Relaxed surfaces of WS2 (P63/mmc)

Miller indices refer to the conventional cell with roughly a = 3.2 Å, c = 12.3 Å. A slab's termination, or an adsorbate's site, needn't be the most stable one. Unless it was free, the lattice is the bulk crystal's, which may come from another functional.

A (0001) slab (8 S and 4 W atoms), relaxed in r2SCAN+rVV10 with the first 6 atoms held:
12
Lattice="3.1706 0 0 -1.5853 2.7458 0 0 0 36.5331" pbc="T T F"
S 0 1.831 13.583
W 1.585 0.915 15.16
S 0 1.831 16.736
S 1.585 0.915 19.797
W 0 1.831 21.373
S 1.585 0.915 22.95
S 1.585 0.915 7.343
W 0 1.831 8.905
S 1.585 0.915 10.467
S 0 1.831 26.066
W 1.585 0.915 27.628
S 0 1.831 29.19
